Relaxed structures from a DFT study of a Si dangling bond (backed by three Si, a centre of the Pb family) near the interface of SiO2 on Si(110)

They can include metastable forms and reference structures, such as a clean host or a free molecule. Learned potentials proposed many of the starting structures, and made any amorphous part.

A reaction's end (H7O73Si152, net moment 1 μB), relaxed in r2SCAN:
232
Lattice="10.8886 0 0 0 11.5491 0 -0.1241 0.8352 31.0585" pbc="T T T"
Si 1.536 0.325 0.638
Si 1.496 4.085 0.568
Si 7.965 6.115 0.648
Si 7.958 2.161 0.658
Si 2.865 6.008 0.71
Si 1.452 7.876 0.654
Si 2.916 2.221 0.803
Si 6.708 4.143 0.849
Si 6.65 8.046 0.822
Si 2.668 9.856 0.842
Si 8.044 9.943 0.791
Si 6.623 0.242 0.852
Si 0.017 0.292 2.496
Si 9.509 2.196 2.469
Si 0.012 4.12 2.459
Si 9.508 6.05 2.47
Si -0.003 7.955 2.537
Si 9.534 9.903 2.604
Si 4.072 6.04 2.721
Si 4.005 9.886 2.735
Si 5.348 0.258 2.782
Si 4.068 2.221 2.813
Si 5.421 4.129 2.783
Si 5.385 7.995 2.77
Si 1.299 0.279 4.511
Si 8.182 2.196 4.472
Si 1.287 4.132 4.487
Si 8.187 6.045 4.475
Si 1.301 7.969 4.525
Si 6.821 0.268 4.591
Si 2.635 2.21 4.629
Si 6.837 4.124 4.612
Si 2.655 6.046 4.575
Si 6.828 7.973 4.599
Si 2.641 9.898 4.614
Si 8.188 9.898 4.555
Si 9.502 2.196 6.433
Si 10.85 4.127 6.437
Si 9.5 6.053 6.439
Si 5.425 0.275 6.492
Si 10.859 0.275 6.46
Si 4.056 2.202 6.504
Si 5.43 4.123 6.499
Si 4.059 6.045 6.474
Si 5.427 7.972 6.497
Si 10.861 7.97 6.472
Si 4.057 9.898 6.5
Si 9.51 9.897 6.492
Si 1.345 0.272 8.386
Si 6.776 0.274 8.414
Si 2.702 2.2 8.418
Si 8.137 2.198 8.365
Si 1.339 4.124 8.363
Si 6.778 4.123 8.418
Si 2.706 6.047 8.397
Si 8.134 6.052 8.369
Si 1.347 7.97 8.394
Si 6.773 7.974 8.426
Si 2.707 9.896 8.427
Si 8.135 9.897 8.404
Si 4.057 2.198 10.34
Si 9.505 2.196 10.285
Si -0.027 4.127 10.286
Si 5.419 4.123 10.339
Si 4.061 6.049 10.323
Si 9.502 6.053 10.287
Si -0.016 7.972 10.322
Si 9.51 9.893 10.315
Si -0.022 11.82 10.31
Si 5.417 11.821 10.336
Si 5.421 7.975 10.357
Si 4.058 9.896 10.359
Si 2.68 2.197 12.246
Si 8.143 2.193 12.209
Si 1.331 4.131 12.213
Si 2.699 6.052 12.237
Si 8.147 6.053 12.215
Si 8.16 9.895 12.242
Si 1.33 11.814 12.247
Si 6.79 11.81 12.244
Si 6.789 4.124 12.25
Si 1.336 7.975 12.265
Si 6.787 7.983 12.283
Si 2.698 9.899 12.286
Si 4.07 2.18 14.14
Si 9.52 2.19 14.111
Si -0.026 4.121 14.134
Si 4.085 6.067 14.14
Si 9.502 6.058 14.132
Si 5.412 4.11 14.164
Si -0.018 7.974 14.202
Si 5.418 7.994 14.217
Si 4.038 9.903 14.236
Si 9.501 9.889 14.178
Si -0.021 11.814 14.178
Si 5.42 11.819 14.159
Si 8.206 2.197 16.04
Si 1.461 4.102 15.961
Si 2.719 6.062 16.034
Si 8.07 6.052 15.995
Si 2.773 2.161 16.084
Si 6.782 4.093 16.073
Si 8.082 9.904 16.06
Si 1.325 11.845 16.122
Si 6.782 11.85 16.071
Si 1.306 7.965 16.167
Si 6.706 7.989 16.199
Si 2.674 9.897 16.192
Si 9.499 5.939 17.81
Si 9.629 2.324 17.94
Si 0.165 4.188 17.852
Si 4.122 2.18 18.031
Si 5.454 4.112 18.032
Si 4.028 5.987 17.973
Si 10.688 7.955 18.016
Si 9.423 9.952 17.961
Si 5.462 11.796 18.02
Si -0.05 11.816 18.058
Si 5.287 7.938 18.166
Si 3.993 9.975 18.181
O 8.588 2.764 19.147
O 8.59 5.52 19.131
H 3.214 2.184 19.218
O 0.989 4.334 19.289
O 3.072 5.965 19.312
O 6.443 11.709 19.343
O 6.371 4.139 19.413
O 8.531 10.063 19.35
O 0.854 11.602 19.422
O 6.099 7.66 19.596
O 3.128 10.286 19.565
Si 7.959 4.146 19.721
Si 1.892 5.327 20.203
Si 0.276 7.913 20.306
Si 7.444 10.833 20.259
Si 1.763 10.654 20.376
O 1.02 6.548 20.805
O 1.058 9.256 20.772
H 9.836 7.94 20.947
Si 6.103 8.182 21.121
O 6.663 9.7 21.109
O 8.31 4.14 21.273
O 8.129 11.862 21.3
O 2.508 4.484 21.421
O 4.611 8.232 21.767
O 1.949 11.45 21.76
O 6.961 7.201 22.107
O 4.969 3.97 22.321
O 3.12 2.083 22.37
Si 3.374 3.676 22.488
O 6.644 2.015 22.74
Si 8.742 4.607 22.736
Si 7.73 0.829 22.781
O 9.183 6.173 22.82
Si 2.102 0.972 22.959
Si 6.1 3.403 23.35
O 9.985 3.728 23.25
Si 8.082 7.272 23.295
O 0.736 1.698 23.444
Si 4.416 8.338 23.373
O 8.389 8.867 23.468
O 9.057 1.278 23.559
O 7.376 4.371 23.598
O 7.024 11.18 23.571
O 3.161 9.261 23.754
O 4.091 6.848 23.948
Si 10.231 2.296 23.972
O 2.948 4.07 24.009
O 5.781 8.95 24.019
Si 7.197 9.724 24.202
O 2.711 11.769 24.265
H 0.361 9.245 24.688
O 0.796 10.099 24.702
O 5.343 3.234 24.783
Si 2.403 10.26 24.781
O 7.804 6.843 24.854
Si 3.904 3.787 25.294
Si 3.617 6.668 25.492
O 10.136 2.538 25.579
O 2.017 6.928 25.651
O 7.539 9.934 25.768
O 10.289 7.154 25.878
O 9.067 4.882 26.131
O 4.034 5.212 26.056
Si 8.81 6.479 26.076
O 3.231 2.691 26.247
O 4.423 7.807 26.287
O 2.945 10.002 26.294
H 6.459 12.2 26.274
Si 9.472 3.44 26.748
Si 0.797 7.053 26.705
Si 6.719 10.868 26.824
Si 4.084 9.167 27.088
O 5.353 10.123 27.192
O 8.149 2.786 27.431
O 8.161 7.061 27.437
O 1.414 1.339 27.594
O 0.992 8.362 27.615
Si 2.665 2.347 27.706
O 0.82 5.824 27.727
O 10.492 3.595 27.999
O 7.523 10.986 28.217
O 9.91 12.078 28.375
O 2.19 3.706 28.454
O 9.698 9.476 28.507
O 3.802 1.62 28.588
Si 0.788 4.495 28.618
O 3.765 8.624 28.587
Si 7.522 3.361 28.814
O 7.557 4.959 28.764
Si 7.477 6.555 28.806
Si 0.377 9.209 28.828
Si 0.588 12.15 28.762
O 5.971 2.951 28.914
O 5.933 7.049 28.889
O 1.148 10.634 28.904
Si 8.959 10.867 28.89
H 3.546 10.914 29.352
Si 4.744 7.866 29.635
H 4.221 10.869 29.646
Si 4.823 2.158 29.71
O 8.351 2.869 30.13
O 8.328 7.05 30.107
O 0.737 1.344 30.193
O 0.553 4.848 30.179
O 0.524 8.511 30.277
O 3.799 6.867 30.491
O 8.85 10.925 30.497
O 5.52 0.973 30.564
O 5.459 8.95 30.609
O 3.991 3.107 30.719
H 5.631 5.014 30.774

A reaction's end (H7O73Si152, net moment 1 μB), relaxed in r2SCAN under constraints:
232
Lattice="10.8886 0 0 0 11.5491 0 -0.1241 0.8352 31.0585" pbc="T T T"
Si 1.514 0.333 0.617
Si 7.952 2.18 0.647
Si 1.502 4.111 0.552
Si 7.975 6.109 0.646
Si 2.864 6.046 0.685
Si 1.449 7.91 0.666
Si 2.733 9.883 0.708
Si 2.901 2.233 0.784
Si 8.052 9.947 0.802
Si 6.639 0.256 0.877
Si 6.697 4.155 0.852
Si 6.68 8.044 0.861
Si 9.519 2.215 2.45
Si 0.021 0.308 2.495
Si 0.028 4.135 2.454
Si 9.525 6.061 2.46
Si 0.002 7.976 2.546
Si 9.539 9.922 2.612
Si 4.074 6.05 2.701
Si 3.997 9.898 2.699
Si 5.348 0.264 2.792
Si 4.058 2.224 2.798
Si 5.412 4.134 2.782
Si 5.382 8.006 2.781
Si 1.298 0.292 4.511
Si 8.189 2.207 4.458
Si 1.293 4.141 4.485
Si 8.191 6.057 4.463
Si 1.302 7.978 4.531
Si 6.823 0.281 4.596
Si 2.64 2.219 4.625
Si 6.841 4.133 4.602
Si 2.659 6.057 4.561
Si 6.83 7.984 4.603
Si 2.641 9.909 4.586
Si 8.187 9.91 4.557
Si 9.503 2.205 6.425
Si 10.852 4.136 6.433
Si 9.499 6.061 6.433
Si 5.427 0.285 6.493
Si 10.858 0.284 6.458
Si 4.06 2.213 6.5
Si 5.435 4.133 6.492
Si 4.061 6.054 6.464
Si 5.428 7.98 6.496
Si 10.86 7.978 6.473
Si 4.059 9.908 6.477
Si 9.51 9.906 6.492
Si 1.346 0.28 8.381
Si 6.776 0.281 8.414
Si 2.703 2.209 8.413
Si 8.137 2.206 8.358
Si 1.339 4.132 8.36
Si 6.779 4.131 8.414
Si 2.708 6.053 8.389
Si 8.134 6.059 8.364
Si 1.348 7.977 8.392
Si 6.772 7.981 8.426
Si 2.708 9.904 8.41
Si 8.135 9.904 8.404
Si -0.022 0.276 10.305
Si 5.416 0.277 10.334
Si 4.056 2.204 10.336
Si 9.505 2.201 10.279
Si -0.028 4.132 10.283
Si 5.418 4.129 10.335
Si 4.06 6.054 10.319
Si 9.502 6.059 10.283
Si -0.015 7.977 10.32
Si 4.057 9.901 10.347
Si 9.51 9.899 10.314
Si 5.42 7.98 10.355
Si 2.679 2.2 12.242
Si 8.142 2.197 12.203
Si 1.33 4.134 12.212
Si 6.788 4.128 12.246
Si 2.697 6.055 12.234
Si 8.146 6.057 12.212
Si 8.158 9.898 12.24
Si 1.329 11.818 12.242
Si 6.789 11.813 12.242
Si 1.335 7.979 12.263
Si 6.785 7.986 12.281
Si 2.697 9.902 12.277
Si 4.068 2.182 14.136
Si 9.519 2.192 14.106
Si -0.028 4.123 14.134
Si 4.082 6.068 14.139
Si 9.499 6.06 14.131
Si 5.411 4.112 14.16
Si -0.021 7.976 14.199
Si 5.416 7.994 14.214
Si 4.037 9.904 14.23
Si 9.498 9.891 14.176
Si -0.023 11.816 14.173
Si 5.418 11.821 14.156
Si 8.206 2.197 16.036
Si 1.456 4.103 15.965
Si 8.07 6.05 15.997
Si 2.713 6.062 16.034
Si 2.77 2.161 16.079
Si 6.781 4.092 16.068
Si 8.078 9.903 16.059
Si 1.322 11.846 16.116
Si 6.781 11.851 16.069
Si 1.301 7.965 16.165
Si 6.704 7.987 16.197
Si 2.67 9.896 16.185
Si 9.498 5.934 17.817
Si 9.628 2.323 17.937
Si 0.168 4.186 17.863
Si 4.117 2.177 18.026
Si 5.45 4.108 18.025
Si 4.024 5.982 17.974
Si 10.681 7.954 18.014
Si 9.419 9.953 17.961
Si 5.457 11.793 18.015
Si -0.051 11.815 18.051
Si 5.281 7.934 18.161
Si 3.989 9.971 18.173
O 8.58 2.757 19.14
O 8.588 5.512 19.138
H 3.21 2.184 19.214
O 0.994 4.328 19.301
O 3.08 5.948 19.322
O 6.433 11.703 19.341
O 6.363 4.134 19.407
O 8.532 10.072 19.353
O 0.855 11.602 19.412
O 6.094 7.655 19.588
O 3.125 10.28 19.558
Si 7.95 4.137 19.72
Si 1.894 5.324 20.216
Si 0.272 7.912 20.302
Si 7.436 10.833 20.26
Si 1.76 10.652 20.368
O 1.02 6.551 20.801
O 1.052 9.257 20.767
H 9.833 7.936 20.944
Si 6.109 8.169 21.116
O 6.66 9.69 21.103
O 8.29 4.117 21.274
O 8.107 11.869 21.303
O 2.5 4.501 21.453
O 1.948 11.449 21.75
O 4.625 8.206 21.782
O 6.98 7.183 22.084
O 3.098 2.087 22.366
O 4.956 3.967 22.352
Si 3.36 3.675 22.515
Si 8.734 4.587 22.733
Si 7.711 0.819 22.791
O 6.622 2.004 22.774
O 9.193 6.148 22.806
Si 2.088 0.968 22.952
O 9.973 3.704 23.245
Si 8.101 7.257 23.271
O 0.716 1.679 23.442
Si 6.09 3.4 23.377
Si 4.444 8.32 23.389
O 8.419 8.852 23.426
O 9.037 1.26 23.575
O 7.373 4.364 23.606
O 7.011 11.151 23.56
O 3.206 9.266 23.764
Si 10.215 2.278 23.977
O 2.937 4.039 24.046
O 4.105 6.841 23.983
O 5.824 8.902 24.028
Si 7.233 9.697 24.182
O 2.699 11.767 24.255
H 0.364 9.214 24.629
O 0.791 10.073 24.618
O 5.343 3.244 24.818
O 7.821 6.844 24.835
Si 2.391 10.255 24.758
Si 3.897 3.775 25.334
Si 3.6 6.667 25.518
O 10.124 2.532 25.583
O 1.997 6.928 25.634
O 7.625 9.915 25.736
O 10.284 7.17 25.899
O 9.074 4.887 26.128
O 4.005 5.209 26.087
Si 8.809 6.483 26.072
O 3.257 2.667 26.3
O 4.37 7.809 26.345
O 2.873 10.002 26.29
H 6.664 12.234 26.263
Si 9.459 3.44 26.747
Si 0.797 7.041 26.711
Si 6.783 10.865 26.761
O 5.335 10.206 26.923
Si 4.078 9.234 27.049
O 8.123 2.799 27.415
O 8.139 7.052 27.426
O 1.374 1.317 27.588
Si 2.642 2.302 27.735
O 0.831 5.782 27.694
O 1.019 8.322 27.658
O 10.466 3.584 28.011
O 7.489 10.863 28.216
O 9.868 12.031 28.356
O 2.166 3.663 28.479
O 9.697 9.428 28.507
Si 0.776 4.475 28.617
O 3.849 8.831 28.606
O 3.734 1.542 28.657
O 7.453 4.962 28.738
Si 7.465 3.362 28.787
Si 7.438 6.56 28.79
Si 0.375 9.185 28.845
Si 0.545 12.129 28.758
O 5.924 2.901 28.865
O 5.912 7.106 28.865
O 1.124 10.622 28.923
Si 8.935 10.807 28.884
H 4.887 10.923 29.216
Si 4.753 7.948 29.627
Si 4.795 2.138 29.718
O 8.302 2.889 30.107
O 8.303 7.027 30.094
O 0.676 1.34 30.186
O 0.544 4.865 30.171
O 0.504 8.503 30.303
O 3.751 6.955 30.427
O 8.834 10.894 30.489
O 5.514 0.998 30.609
H 3.556 10.722 30.62
O 3.984 3.127 30.708
O 5.494 8.951 30.653
H 5.619 5.045 30.775

A reaction's end (H7O73Si152, net moment 1 μB), relaxed in r2SCAN:
232
Lattice="10.8886 0 0 0 11.5491 0 -0.1241 0.8352 31.0585" pbc="T T T"
Si 1.533 0.324 0.635
Si 1.494 4.084 0.566
Si 7.962 6.114 0.646
Si 7.955 2.161 0.656
Si 2.863 6.008 0.708
Si 1.449 7.875 0.652
Si 6.621 0.241 0.85
Si 2.913 2.22 0.8
Si 6.705 4.142 0.847
Si 6.648 8.046 0.82
Si 2.664 9.855 0.84
Si 8.041 9.941 0.789
Si 0.014 0.292 2.494
Si 9.506 2.196 2.466
Si 0.009 4.12 2.456
Si 9.506 6.049 2.468
Si -0.005 7.954 2.535
Si 9.531 9.902 2.602
Si 4.069 6.039 2.719
Si 4.002 9.886 2.732
Si 5.345 0.257 2.78
Si 4.065 2.22 2.81
Si 5.419 4.128 2.781
Si 5.382 7.994 2.768
Si 1.296 0.278 4.508
Si 8.179 2.195 4.47
Si 1.284 4.131 4.484
Si 8.184 6.044 4.473
Si 1.298 7.968 4.523
Si 6.819 0.267 4.588
Si 2.633 2.209 4.627
Si 6.834 4.123 4.61
Si 2.652 6.046 4.573
Si 6.826 7.972 4.597
Si 2.639 9.898 4.612
Si 8.185 9.897 4.553
Si 9.5 2.195 6.43
Si 10.848 4.127 6.435
Si 9.497 6.052 6.437
Si 5.423 0.274 6.489
Si 10.857 0.274 6.458
Si 4.054 2.201 6.501
Si 5.427 4.122 6.497
Si 4.057 6.045 6.471
Si 5.424 7.971 6.494
Si 10.858 7.969 6.47
Si 4.055 9.897 6.498
Si 9.508 9.896 6.49
Si 1.343 0.271 8.384
Si 6.773 0.273 8.411
Si 2.699 2.199 8.416
Si 8.135 2.198 8.362
Si 1.337 4.123 8.361
Si 6.776 4.123 8.416
Si 2.704 6.046 8.395
Si 8.131 6.051 8.366
Si 1.344 7.97 8.392
Si 6.77 7.973 8.424
Si 2.704 9.895 8.425
Si 8.133 9.896 8.402
Si 4.055 2.197 10.338
Si 9.503 2.195 10.282
Si -0.03 4.126 10.284
Si 5.417 4.123 10.337
Si 4.059 6.049 10.321
Si 9.5 6.052 10.285
Si -0.018 7.971 10.32
Si 9.508 9.893 10.313
Si -0.024 11.819 10.308
Si 5.415 11.82 10.334
Si 5.419 7.974 10.355
Si 4.056 9.895 10.357
Si 2.678 2.196 12.244
Si 8.141 2.192 12.207
Si 1.329 4.13 12.211
Si 6.787 4.123 12.248
Si 2.696 6.051 12.235
Si 8.145 6.053 12.212
Si 8.158 9.894 12.24
Si 1.328 11.814 12.244
Si 6.788 11.809 12.241
Si 1.333 7.975 12.262
Si 6.785 7.982 12.281
Si 2.696 9.898 12.284
Si 4.068 2.179 14.138
Si 9.518 2.189 14.109
Si -0.028 4.121 14.132
Si 4.083 6.066 14.138
Si 9.499 6.058 14.13
Si 5.41 4.11 14.162
Si -0.021 7.974 14.2
Si 5.415 7.993 14.214
Si 4.036 9.902 14.234
Si 9.499 9.889 14.175
Si -0.023 11.814 14.176
Si 5.418 11.818 14.156
Si 8.204 2.196 16.038
Si 1.459 4.102 15.959
Si 2.716 6.062 16.032
Si 8.068 6.051 15.993
Si 2.771 2.16 16.081
Si 6.779 4.093 16.07
Si 8.08 9.903 16.058
Si 1.323 11.845 16.12
Si 6.78 11.85 16.069
Si 1.304 7.964 16.165
Si 6.704 7.988 16.196
Si 2.672 9.896 16.19
Si 9.497 5.938 17.809
Si 9.627 2.323 17.937
Si 0.163 4.187 17.85
Si 4.119 2.179 18.029
Si 5.451 4.111 18.03
Si 4.026 5.987 17.971
Si 10.686 7.954 18.014
Si 9.421 9.951 17.959
Si 5.46 11.795 18.017
Si -0.052 11.816 18.056
Si 5.285 7.937 18.164
Si 3.99 9.974 18.179
O 8.586 2.763 19.145
O 8.588 5.519 19.129
H 3.212 2.184 19.216
O 0.987 4.334 19.287
O 3.07 5.964 19.31
O 8.529 10.062 19.348
O 6.441 11.708 19.341
O 6.368 4.138 19.41
O 0.852 11.602 19.419
O 6.097 7.66 19.593
O 3.126 10.286 19.563
Si 7.956 4.145 19.719
Si 1.89 5.326 20.201
Si 0.274 7.912 20.304
Si 7.441 10.833 20.257
Si 1.761 10.653 20.374
O 1.018 6.548 20.803
O 1.057 9.255 20.77
H 9.835 7.939 20.946
Si 6.101 8.181 21.119
O 6.661 9.699 21.107
O 8.307 4.139 21.271
O 8.126 11.861 21.298
O 2.507 4.483 21.418
O 4.609 8.23 21.764
O 1.947 11.45 21.757
O 6.959 7.2 22.104
O 4.967 3.969 22.32
O 3.118 2.082 22.369
Si 3.372 3.676 22.486
O 6.641 2.014 22.739
Si 8.74 4.606 22.734
Si 7.728 0.828 22.779
O 9.181 6.172 22.818
Si 2.1 0.971 22.957
O 9.983 3.727 23.248
Si 6.097 3.402 23.348
Si 8.08 7.27 23.292
O 0.734 1.697 23.441
Si 4.414 8.336 23.37
O 8.387 8.865 23.465
O 9.054 1.277 23.557
O 7.374 4.37 23.597
O 7.023 11.178 23.57
O 3.159 9.259 23.751
O 4.089 6.847 23.946
Si 10.229 2.295 23.97
O 2.946 4.07 24.007
O 5.779 8.949 24.016
Si 7.195 9.722 24.199
O 2.708 11.767 24.262
H 0.357 9.243 24.682
O 0.793 10.098 24.695
O 5.34 3.233 24.782
Si 2.4 10.259 24.777
O 7.801 6.841 24.851
Si 3.901 3.787 25.293
Si 3.615 6.668 25.49
O 10.133 2.537 25.577
O 2.014 6.928 25.648
O 7.537 9.931 25.766
O 10.287 7.154 25.876
O 9.065 4.882 26.128
O 4.031 5.212 26.055
Si 8.807 6.479 26.073
O 3.227 2.691 26.245
O 4.421 7.808 26.285
O 2.939 9.999 26.291
H 6.464 12.2 26.271
Si 9.47 3.439 26.745
Si 0.795 7.052 26.702
Si 6.718 10.867 26.82
Si 4.081 9.168 27.084
O 5.348 10.127 27.184
O 8.147 2.785 27.429
O 8.158 7.06 27.434
O 1.411 1.338 27.592
O 0.99 8.36 27.614
Si 2.662 2.346 27.703
O 0.818 5.822 27.723
O 10.489 3.594 27.998
O 7.519 10.981 28.215
O 9.906 12.076 28.372
O 2.187 3.704 28.452
O 9.695 9.474 28.505
O 3.799 1.619 28.585
Si 0.785 4.494 28.615
O 3.764 8.626 28.584
Si 7.519 3.36 28.811
O 7.553 4.958 28.761
Si 7.475 6.555 28.803
Si 0.374 9.207 28.826
Si 0.584 12.148 28.759
O 5.968 2.95 28.911
O 5.93 7.048 28.887
O 1.144 10.633 28.902
Si 8.955 10.865 28.888
H 3.543 10.918 29.349
Si 4.742 7.867 29.632
H 4.217 10.866 29.646
Si 4.82 2.157 29.707
O 8.348 2.868 30.128
O 8.325 7.049 30.105
O 0.732 1.342 30.191
O 0.55 4.848 30.176
O 0.521 8.51 30.276
O 3.796 6.868 30.488
O 8.847 10.923 30.495
O 5.517 0.972 30.562
O 5.457 8.95 30.606
O 3.988 3.106 30.717
H 5.628 5.014 30.771

A reaction's end (H7O73Si152, net moment 1 μB), relaxed in r2SCAN:
232
Lattice="10.8886 0 0 0 11.5491 0 -0.1241 0.8352 31.0585" pbc="T T T"
Si 2.516 9.855 0.348
Si 1.433 0.357 0.533
Si 1.518 4.095 0.532
Si 7.926 2.166 0.617
Si 7.961 6.08 0.633
Si 1.35 7.85 0.573
Si 2.903 2.197 0.75
Si 2.857 6.052 0.65
Si 6.628 0.215 0.826
Si 6.668 4.136 0.846
Si 6.693 8.042 0.843
Si 8.07 9.936 0.785
H 3.299 9.821 1.687
Si 9.508 2.208 2.43
Si 0.036 4.121 2.434
Si 9.523 6.042 2.449
Si 0.016 0.302 2.473
Si -0.003 7.963 2.525
Si 9.544 9.913 2.6
Si 4.063 6.056 2.68
Si 5.427 0.328 2.799
Si 4.046 2.219 2.78
Si 5.397 4.132 2.777
Si 5.467 7.939 2.809
Si 4.329 9.902 3.153
Si 1.3 0.295 4.492
Si 8.232 2.223 4.471
Si 1.299 4.133 4.475
Si 8.233 6.023 4.483
Si 1.302 7.96 4.51
Si 8.196 9.904 4.55
Si 6.873 0.304 4.608
Si 2.649 2.212 4.62
Si 6.846 4.126 4.595
Si 2.669 6.048 4.556
Si 6.884 7.947 4.631
Si 2.618 9.902 4.663
Si 9.535 2.215 6.435
Si 0.002 4.131 6.448
Si 9.533 6.042 6.449
Si -0.016 0.28 6.452
Si 5.44 0.278 6.481
Si 4.074 2.206 6.496
Si 5.447 4.126 6.489
Si 4.077 6.048 6.463
Si -0.016 7.973 6.466
Si 5.441 7.973 6.496
Si 4.072 9.901 6.507
Si 9.525 9.902 6.485
Si 1.363 0.272 8.38
Si 6.786 0.279 8.408
Si 2.721 2.199 8.414
Si 8.152 2.202 8.358
Si 1.369 4.128 8.371
Si 6.791 4.125 8.412
Si 2.727 6.053 8.391
Si 8.147 6.053 8.366
Si 1.361 7.974 8.389
Si 6.782 7.975 8.426
Si 2.726 9.896 8.445
Si 8.145 9.9 8.397
Si 4.072 2.197 10.337
Si 9.517 2.198 10.28
Si -0.014 4.128 10.284
Si 5.43 4.125 10.333
Si 4.077 6.054 10.32
Si 9.514 6.054 10.286
Si -0.006 7.972 10.315
Si 9.521 9.895 10.309
Si -0.01 11.821 10.3
Si 5.432 11.822 10.335
Si 5.435 7.979 10.361
Si 4.072 9.899 10.374
Si 2.69 2.197 12.241
Si 8.154 2.196 12.205
Si 1.341 4.132 12.213
Si 6.798 4.125 12.246
Si 2.709 6.054 12.234
Si 8.157 6.053 12.214
Si 8.171 9.895 12.239
Si 1.339 11.815 12.24
Si 6.803 11.811 12.242
Si 1.345 7.977 12.26
Si 6.799 7.984 12.285
Si 2.709 9.901 12.292
Si 4.077 2.18 14.136
Si 9.529 2.192 14.108
Si -0.017 4.122 14.135
Si 4.091 6.067 14.142
Si 9.51 6.058 14.133
Si 5.419 4.111 14.16
Si -0.011 7.974 14.198
Si 5.426 7.993 14.218
Si 4.046 9.902 14.24
Si 9.509 9.89 14.177
Si -0.014 11.815 14.17
Si 5.428 11.82 14.154
Si 8.215 2.198 16.038
Si 1.465 4.103 15.966
Si 8.08 6.05 15.998
Si 2.721 6.063 16.037
Si 2.776 2.161 16.078
Si 6.789 4.093 16.068
Si 8.086 9.904 16.06
Si 1.329 11.846 16.115
Si 6.789 11.852 16.067
Si 1.308 7.965 16.166
Si 6.713 7.986 16.2
Si 2.676 9.896 16.191
Si 9.506 5.936 17.819
Si 9.636 2.326 17.94
Si 0.176 4.188 17.864
Si 4.124 2.179 18.024
Si 5.458 4.109 18.023
Si 4.03 5.982 17.977
Si 10.687 7.959 18.014
Si 9.422 9.957 17.965
Si 5.461 11.795 18.009
Si -0.045 11.818 18.05
Si 5.287 7.935 18.161
Si 3.995 9.972 18.174
O 8.593 2.761 19.149
O 8.595 5.516 19.139
H 3.22 2.186 19.214
O 1 4.331 19.303
O 3.091 5.945 19.329
O 6.435 11.707 19.338
O 6.371 4.134 19.406
O 8.534 10.078 19.358
O 0.866 11.603 19.409
O 6.092 7.659 19.595
O 3.138 10.281 19.564
Si 7.957 4.141 19.721
Si 1.899 5.327 20.218
Si 0.279 7.919 20.302
Si 7.433 10.839 20.26
Si 1.77 10.656 20.365
O 1.026 6.558 20.8
O 1.062 9.262 20.769
H 9.84 7.948 20.947
Si 6.101 8.178 21.12
O 6.654 9.699 21.107
O 8.289 4.13 21.278
O 8.096 11.878 21.305
O 2.495 4.505 21.463
O 1.958 11.458 21.745
O 4.616 8.213 21.785
O 6.97 7.198 22.095
O 3.105 2.095 22.383
O 4.951 3.984 22.365
Si 3.357 3.686 22.526
Si 8.731 4.601 22.737
Si 7.701 0.831 22.791
O 6.61 2.014 22.784
O 9.184 6.164 22.817
Si 2.087 0.975 22.949
O 9.974 3.721 23.248
Si 8.087 7.269 23.283
O 0.712 1.689 23.424
Si 6.085 3.413 23.387
Si 4.43 8.33 23.39
O 8.403 8.863 23.456
O 9.031 1.276 23.566
O 7.372 4.372 23.611
O 7.01 11.166 23.571
O 3.181 9.265 23.762
Si 10.214 2.288 23.966
O 4.112 6.854 24.001
O 5.801 8.927 24.033
O 2.931 4.052 24.057
Si 7.211 9.712 24.198
O 2.677 11.767 24.259
H 0.331 9.216 24.584
O 0.757 10.075 24.588
Si 2.356 10.253 24.747
O 5.339 3.265 24.831
O 7.798 6.845 24.842
Si 3.89 3.788 25.346
Si 3.601 6.687 25.534
O 10.128 2.527 25.575
O 1.997 6.953 25.635
O 7.566 9.931 25.762
O 10.277 7.142 25.885
O 9.058 4.874 26.105
O 3.992 5.223 26.104
Si 8.796 6.468 26.064
H 6.652 0.728 26.243
O 3.253 2.664 26.301
O 2.814 9.994 26.286
O 4.36 7.839 26.366
Si 9.452 3.435 26.731
Si 0.788 7.035 26.701
Si 6.725 10.912 26.76
O 5.256 10.304 26.923
Si 4.045 9.273 27.049
O 8.113 2.799 27.396
O 8.144 7.026 27.429
O 1.352 1.275 27.56
O 0.959 8.332 27.641
Si 2.625 2.258 27.72
O 0.866 5.772 27.683
O 10.458 3.592 27.993
O 7.402 10.905 28.231
O 9.8 12.034 28.285
O 9.599 9.432 28.441
O 2.153 3.612 28.481
O 3.708 1.464 28.631
Si 0.781 4.462 28.603
O 3.846 8.902 28.616
O 7.313 4.947 28.684
Si 0.465 12.141 28.721
O 5.92 2.794 28.843
Si 7.429 3.35 28.758
Si 7.407 6.544 28.776
Si 0.262 9.164 28.819
Si 8.869 10.822 28.849
O 5.916 7.178 28.861
O 0.999 10.615 28.971
Si 4.747 8.001 29.625
Si 4.783 2.04 29.693
O 0.565 1.414 30.119
O 8.293 2.933 30.078
O 8.296 6.949 30.082
O 0.552 4.859 30.154
O 0.35 8.414 30.248
O 3.75 6.982 30.4
H 3.443 10.709 30.376
O 8.837 10.899 30.459
O 5.48 0.879 30.577
O 3.996 3.049 30.685
O 5.465 9.001 30.673
H 5.587 5.036 30.77
